Relaxed structures: I4/mmm Hf3Te2(001) on P-3m1 Ag2F(10-10)

5 cells of Hf3Te2(001) on 4 of Ag2F(10-10), with [120] along [2-42-3]; the film is strained by +2.1% and −1.8% in the plane and +0.1% along its normal. The learned potential PET-MAD placed the film on the substrate, for up to three pairs of terminations. DFT then relaxed up to 6 Å on each side of the interface, with the rest of the substrate held and the rest of the film rigid, and the same atoms of each slab alone.

The interface (40 Ag, 20 F, 30 Hf and 20 Te atoms), relaxed in r2SCAN+rVV10:
110
Lattice="5.9396 5.714 0 -5.9396 5.714 0 0 0 43.2" pbc="T T F"
F -2.97 5.045 7.087
F 0 5.045 7.087
F 2.97 5.045 7.087
F 0 10.759 7.087
Ag -4.457 6.819 7.255
Ag -1.488 6.819 7.255
Ag 1.482 6.819 7.255
Ag 4.452 6.819 7.255
Ag -1.493 3.644 8.265
Ag 1.477 3.644 8.265
Ag -1.493 9.358 8.265
Ag 1.477 9.358 8.265
Ag -0.003 1.667 9.556
Ag -2.973 7.381 9.556
Ag -0.003 7.381 9.556
Ag 2.967 7.381 9.556
F -4.451 5.504 10.025
F -1.481 5.503 10.025
F 1.488 5.504 10.025
F 4.458 5.503 10.025
Ag -2.972 3.97 11.108
Ag -0.002 3.97 11.108
Ag 2.968 3.97 11.108
Ag -0.002 9.684 11.108
Ag -1.485 1.753 11.993
Ag 1.485 1.753 11.993
Ag -1.485 7.467 11.993
Ag 1.485 7.467 11.993
F 0 0 12.85
F -2.97 5.714 12.85
F 0 5.714 12.85
F 2.97 5.714 12.85
Ag -1.486 3.974 13.688
Ag 1.476 3.98 13.689
Ag -1.493 9.691 13.666
Ag 1.485 9.695 13.676
Ag 0 7.493 14.546
Ag 0 1.798 14.59
Ag -2.977 7.504 14.567
Ag 2.962 7.508 14.577
F -4.462 5.794 15.444
F -1.487 5.8 15.428
F 4.446 5.807 15.448
F 1.478 5.818 15.463
Ag -2.974 4.042 16.225
Ag 2.962 4.05 16.206
Ag -0.031 9.736 16.165
Ag -0.008 4.053 16.254
Ag -1.508 1.885 17.186
Ag 1.515 1.91 17.184
Ag -1.472 7.57 17.164
Ag 1.459 7.601 17.223
F -2.961 6.048 18.135
F 0.024 0.478 18.225
F -0.03 5.98 18.153
F 2.97 6.071 18.199
Ag 1.351 9.995 18.529
Ag -1.5 9.862 18.596
Ag -1.531 4.197 18.675
Ag 1.553 4.229 18.67
Te 0.138 3.19 20.986
Te 1.338 6.656 21.01
Te -2.245 7.767 20.985
Te -3.417 4.355 21.061
Te 4.9 5.528 21.057
Hf 2.513 4.355 22.341
Hf -1.034 5.509 22.347
Hf -4.605 6.649 22.366
Hf 3.693 7.776 22.376
Hf 0.127 8.914 22.356
Hf 0.14 3.224 24.031
Hf 4.885 5.484 24.049
Hf 1.321 6.632 24.038
Hf -2.237 7.787 24.033
Hf -3.428 4.356 24.051
Hf 2.513 4.354 25.743
Hf -1.051 5.496 25.743
Hf -4.615 6.639 25.743
Hf 3.701 7.782 25.743
Hf 0.137 8.925 25.743
Te 0.137 3.211 27.056
Te -3.427 4.353 27.056
Te 4.888 5.496 27.056
Te 1.325 6.639 27.056
Te -2.239 7.782 27.056
Te 2.512 4.353 30.156
Te -1.052 5.496 30.156
Te -4.615 6.639 30.156
Te 3.7 7.781 30.156
Te 0.136 8.924 30.156
Hf 0.137 3.212 31.47
Hf -3.426 4.354 31.47
Hf 4.889 5.497 31.47
Hf 1.325 6.64 31.47
Hf -2.239 7.783 31.47
Hf 2.516 4.351 33.167
Hf -1.047 5.494 33.167
Hf -4.611 6.637 33.167
Hf 3.704 7.78 33.167
Hf 0.14 8.923 33.167
Hf 0.138 3.208 34.849
Hf -3.425 4.351 34.849
Hf 4.89 5.494 34.849
Hf 1.326 6.637 34.849
Hf -2.237 7.779 34.849
Te 2.517 4.352 36.17
Te -1.047 5.494 36.17
Te -4.611 6.637 36.17
Te 3.705 7.78 36.17
Te 0.141 8.923 36.17

The strained slab of I4/mmm Hf3Te2(001) alone (30 Hf and 20 Te atoms), relaxed in r2SCAN+rVV10:
50
Lattice="5.9396 5.714 0 -5.9396 5.714 0 0 0 28.8" pbc="T T F"
Te 0.12 3.202 6.816
Te -3.443 4.345 6.816
Te 4.872 5.488 6.816
Te 1.308 6.63 6.816
Te -2.256 7.773 6.816
Hf 2.496 4.345 8.15
Hf -1.067 5.488 8.15
Hf -4.631 6.63 8.15
Hf 3.684 7.773 8.15
Hf 0.12 8.916 8.15
Hf 0.121 3.202 9.833
Hf -3.443 4.345 9.833
Hf 4.873 5.488 9.833
Hf 1.309 6.631 9.833
Hf -2.255 7.773 9.833
Hf 2.496 4.346 11.537
Hf -1.068 5.488 11.537
Hf -4.632 6.631 11.537
Hf 3.684 7.774 11.537
Hf 0.12 8.917 11.537
Te 0.12 3.203 12.85
Te -3.444 4.345 12.85
Te 4.871 5.488 12.85
Te 1.308 6.631 12.85
Te -2.256 7.774 12.85
Te 2.495 4.345 15.95
Te -1.069 5.488 15.95
Te -4.632 6.631 15.95
Te 3.683 7.773 15.95
Te 0.119 8.916 15.95
Hf 0.12 3.204 17.264
Hf -3.443 4.346 17.264
Hf 4.872 5.489 17.264
Hf 1.308 6.632 17.264
Hf -2.256 7.775 17.264
Hf 2.499 4.344 18.961
Hf -1.064 5.486 18.961
Hf -4.628 6.629 18.961
Hf 3.687 7.772 18.961
Hf 0.124 8.915 18.961
Hf 0.121 3.2 20.643
Hf -3.442 4.343 20.643
Hf 4.873 5.486 20.643
Hf 1.309 6.629 20.643
Hf -2.254 7.771 20.643
Te 2.5 4.344 21.964
Te -1.064 5.487 21.964
Te -4.628 6.629 21.964
Te 3.688 7.772 21.964
Te 0.124 8.915 21.964
